Relaxed structures: P-3m1 ZrTe2(0001) on Fm-3m TiN(100)

10 cells of ZrTe2(0001) on 15 of TiN(100), with [1-100] along [01-3]; the film is strained by +0.7% and −3.1% in the plane and +1.1% along its normal. The learned potential PET-MAD placed the film on the substrate, for up to three pairs of terminations. DFT then relaxed up to 6 Å on each side of the interface, with the rest of the substrate held and the rest of the film rigid, and the same atoms of each slab alone.

The interface (90 N, 40 Te, 90 Ti and 20 Zr atoms), relaxed in r2SCAN+rVV10:
240
Lattice="2.9929 5.9858 0 -17.9574 8.9787 0 0 0 38.4" pbc="T T F"
N 0.001 0 7.166
N -5.984 2.993 7.166
N -2.991 2.993 7.166
N 0.001 2.993 7.166
N -11.97 5.985 7.166
N -8.977 5.985 7.166
N -5.984 5.985 7.166
N -2.991 5.985 7.166
N 0.001 5.985 7.166
N -14.963 8.978 7.166
N -11.97 8.978 7.166
N -8.977 8.978 7.166
N -5.984 8.978 7.166
N -14.963 11.971 7.166
N -11.97 11.971 7.166
Ti -1.496 1.494 7.348
Ti -7.482 4.487 7.348
Ti -4.489 4.487 7.348
Ti -1.496 4.487 7.348
Ti 1.496 4.487 7.348
Ti -13.468 7.48 7.348
Ti -10.475 7.48 7.348
Ti -7.482 7.48 7.348
Ti -4.489 7.48 7.348
Ti -1.496 7.48 7.348
Ti -16.461 10.473 7.348
Ti -13.468 10.473 7.348
Ti -10.475 10.473 7.348
Ti -7.482 10.473 7.348
Ti -13.468 13.466 7.348
N -1.497 1.495 9.329
Ti -2.995 2.991 9.349
Ti -0.002 2.991 9.349
N -7.482 4.488 9.329
N -4.49 4.488 9.329
N -1.497 4.488 9.329
N 1.496 4.488 9.329
Ti -8.981 5.984 9.349
Ti -5.988 5.984 9.349
Ti -2.995 5.984 9.349
Ti -0.002 5.984 9.349
Ti 2.991 5.984 9.349
N -13.468 7.481 9.329
N -10.475 7.481 9.329
N -7.482 7.481 9.329
N -4.49 7.481 9.329
N -1.497 7.481 9.329
Ti -14.967 8.977 9.349
Ti -11.974 8.977 9.349
Ti -8.981 8.977 9.349
Ti -5.988 8.977 9.349
Ti -2.995 8.977 9.349
N -16.461 10.473 9.329
N -13.468 10.473 9.329
N -10.475 10.473 9.329
N -7.482 10.473 9.329
Ti -14.967 11.97 9.349
Ti -11.974 11.97 9.349
Ti -8.981 11.97 9.349
N -13.468 13.466 9.329
Ti -1.499 1.496 11.429
Ti -7.485 4.489 11.429
Ti -4.492 4.489 11.429
Ti -1.499 4.489 11.429
Ti 1.494 4.489 11.429
Ti -13.471 7.482 11.429
Ti -10.478 7.482 11.429
Ti -7.485 7.482 11.429
Ti -4.492 7.482 11.429
Ti -1.499 7.482 11.429
Ti -16.464 10.475 11.429
Ti -13.471 10.475 11.429
Ti -10.478 10.475 11.429
Ti -7.485 10.475 11.429
Ti -13.471 13.468 11.429
N -2.993 2.992 11.459
N -0.001 2.992 11.459
N -8.979 5.984 11.459
N -5.986 5.984 11.459
N -2.993 5.984 11.459
N 0 5.984 11.459
N 2.992 5.984 11.459
N -14.965 8.977 11.459
N -11.972 8.977 11.459
N -8.979 8.977 11.459
N -5.986 8.977 11.459
N -2.993 8.977 11.459
N -14.965 11.97 11.459
N -11.972 11.97 11.459
N -8.979 11.97 11.459
N -1.497 1.489 13.532
N -7.486 4.492 13.525
N -4.491 4.488 13.512
N -1.498 4.484 13.526
N 1.495 4.483 13.536
N -13.47 7.483 13.547
N -10.477 7.486 13.54
N -7.485 7.487 13.531
N -4.492 7.482 13.518
N -1.497 7.48 13.518
N -16.462 10.47 13.541
N -13.47 10.474 13.547
N -10.477 10.478 13.545
N -7.485 10.48 13.535
N -13.47 13.464 13.545
Ti -2.991 2.988 13.572
Ti -0.003 2.986 13.58
Ti -11.976 5.99 13.595
Ti -8.98 5.992 13.579
Ti -5.992 5.988 13.571
Ti -2.991 5.984 13.565
Ti -0.002 5.979 13.576
Ti -14.966 8.976 13.595
Ti -11.974 8.981 13.595
Ti -8.982 8.984 13.588
Ti -5.987 8.984 13.576
Ti -2.998 8.978 13.565
Ti -14.966 11.966 13.595
Ti -11.974 11.971 13.592
Ti -14.965 14.957 13.589
Ti -7.491 4.498 15.634
Ti -4.493 4.487 15.608
Ti -1.49 4.477 15.636
Ti -7.483 7.496 15.648
Ti -4.492 7.488 15.62
Ti -1.498 7.474 15.622
Ti -1.501 1.48 15.651
N -2.997 2.986 15.67
N -0.011 2.979 15.696
Ti 1.471 4.481 15.659
N -11.967 5.991 15.707
N -8.972 5.997 15.693
N -5.987 5.99 15.667
N -2.996 5.981 15.662
N -0.009 5.979 15.688
N 2.983 5.971 15.706
Ti -13.479 7.488 15.678
Ti -10.462 7.49 15.667
N -14.97 8.981 15.716
N -11.969 8.976 15.716
N -8.972 8.992 15.704
N -5.982 8.983 15.685
N -2.995 8.979 15.663
Ti -16.479 10.466 15.669
Ti -13.462 10.468 15.679
Ti -10.485 10.478 15.674
Ti -7.463 10.482 15.656
N -14.972 11.966 15.708
N -11.973 11.971 15.712
Ti -13.461 13.464 15.675
Ti -3.002 5.981 17.647
Ti -3.015 2.999 17.652
Ti -0.04 2.975 17.736
N -4.497 4.489 17.684
Ti -11.956 5.985 17.698
Ti -8.944 6 17.731
Ti -5.973 5.979 17.651
Ti -0.041 5.991 17.71
Ti 2.963 5.954 17.723
N -4.473 7.457 17.717
N -1.521 7.502 17.721
Ti -11.955 8.956 17.749
Ti -8.948 9.007 17.721
Ti -5.949 8.971 17.701
Ti -2.992 8.977 17.651
Ti -14.987 11.973 17.699
N -1.535 1.473 17.76
N -7.455 4.489 17.754
N -1.53 4.485 17.754
N 1.45 4.472 17.756
N -13.466 7.481 17.791
N -10.441 7.48 17.775
N -7.448 7.504 17.759
Ti -14.977 9.001 17.752
N -16.495 10.475 17.777
N -13.469 10.475 17.789
N -10.461 10.476 17.793
N -7.44 10.492 17.752
Ti -11.974 11.97 17.768
N -13.48 13.465 17.789
Te -0.746 2.725 20.745
Te -8.206 6.213 20.748
Te -1.06 6.514 20.744
Te -4.867 8.395 20.743
Te -4.419 4.458 20.777
Te -11.711 8.112 20.772
Te -15.155 9.827 20.768
Te -8.457 10.095 20.777
Te -11.964 11.966 20.769
Te -15.393 13.823 20.761
Zr -5.86 6.294 22.505
Zr -2.493 8.392 22.495
Zr -2.109 4.541 22.587
Zr 1.227 6.687 22.575
Zr -9.463 8.104 22.611
Zr -12.934 9.967 22.646
Zr -6.192 10.188 22.609
Zr -16.415 11.788 22.552
Zr -9.7 12.031 22.573
Zr -13.171 13.871 22.647
Te -3.198 2.527 24.3
Te -6.806 4.275 24.287
Te 0.171 4.654 24.326
Te -3.525 6.411 24.274
Te -7.123 8.14 24.346
Te -10.422 6.088 24.386
Te -13.917 7.918 24.408
Te -17.489 9.783 24.358
Te -10.662 10.017 24.396
Te -14.227 11.845 24.398
Te -0.891 2.604 27.533
Te -4.482 4.399 27.533
Te -8.074 6.195 27.533
Te -1.19 6.495 27.533
Te -11.665 7.991 27.533
Te -4.781 8.29 27.533
Te -15.257 9.787 27.533
Te -8.373 10.086 27.533
Te -11.964 11.882 27.533
Te -15.556 13.678 27.533
Zr -2.201 4.468 29.319
Zr -5.793 6.263 29.319
Zr 1.091 6.563 29.319
Zr -9.384 8.059 29.319
Zr -2.5 8.358 29.319
Zr -12.975 9.855 29.319
Zr -6.092 10.154 29.319
Zr -16.567 11.651 29.319
Zr -9.683 11.95 29.319
Zr -13.275 13.746 29.319
Te -3.205 2.46 31.112
Te -6.796 4.256 31.112
Te 0.087 4.555 31.112
Te -10.388 6.052 31.112
Te -3.504 6.351 31.112
Te -13.979 7.848 31.112
Te -7.096 8.147 31.112
Te -17.571 9.643 31.112
Te -10.687 9.943 31.112
Te -14.278 11.738 31.112

The strained slab of P-3m1 ZrTe2(0001) alone (40 Te and 20 Zr atoms), relaxed in r2SCAN+rVV10:
60
Lattice="2.9929 5.9858 0 -17.9574 8.9787 0 0 0 24" pbc="T T F"
Te -0.86 2.675 6.791
Te -4.451 4.471 6.79
Te -8.043 6.268 6.79
Te -1.16 6.566 6.79
Te -11.634 8.063 6.79
Te -4.75 8.363 6.79
Te -15.225 9.859 6.789
Te -8.341 10.159 6.79
Te -11.933 11.954 6.79
Te -15.525 13.749 6.79
Zr -2.164 4.54 8.584
Zr -5.755 6.336 8.582
Zr 1.127 6.635 8.583
Zr -9.346 8.133 8.583
Zr -2.464 8.431 8.583
Zr -12.937 9.928 8.582
Zr -6.055 10.228 8.583
Zr -16.529 11.723 8.583
Zr -9.646 12.024 8.583
Zr -13.239 13.82 8.582
Te -3.174 2.534 10.372
Te -6.765 4.331 10.372
Te 0.117 4.63 10.372
Te -10.357 6.126 10.372
Te -3.473 6.425 10.372
Te -13.948 7.924 10.371
Te -7.066 8.222 10.371
Te -17.54 9.718 10.371
Te -10.658 10.018 10.372
Te -14.248 11.812 10.371
Te -0.888 2.606 13.632
Te -4.479 4.402 13.632
Te -8.071 6.197 13.632
Te -1.187 6.497 13.632
Te -11.662 7.993 13.632
Te -4.778 8.293 13.632
Te -15.254 9.789 13.632
Te -8.37 10.088 13.632
Te -11.961 11.884 13.632
Te -15.553 13.68 13.632
Zr -2.198 4.47 15.417
Zr -5.79 6.266 15.417
Zr 1.094 6.565 15.417
Zr -9.381 8.061 15.417
Zr -2.497 8.361 15.417
Zr -12.972 9.857 15.417
Zr -6.089 10.156 15.417
Zr -16.564 11.653 15.417
Zr -9.68 11.952 15.417
Zr -13.272 13.748 15.417
Te -3.202 2.463 17.211
Te -6.793 4.258 17.211
Te 0.09 4.558 17.211
Te -10.385 6.054 17.211
Te -3.501 6.353 17.211
Te -13.976 7.85 17.211
Te -7.092 8.149 17.211
Te -17.568 9.646 17.211
Te -10.684 9.945 17.211
Te -14.275 11.741 17.211
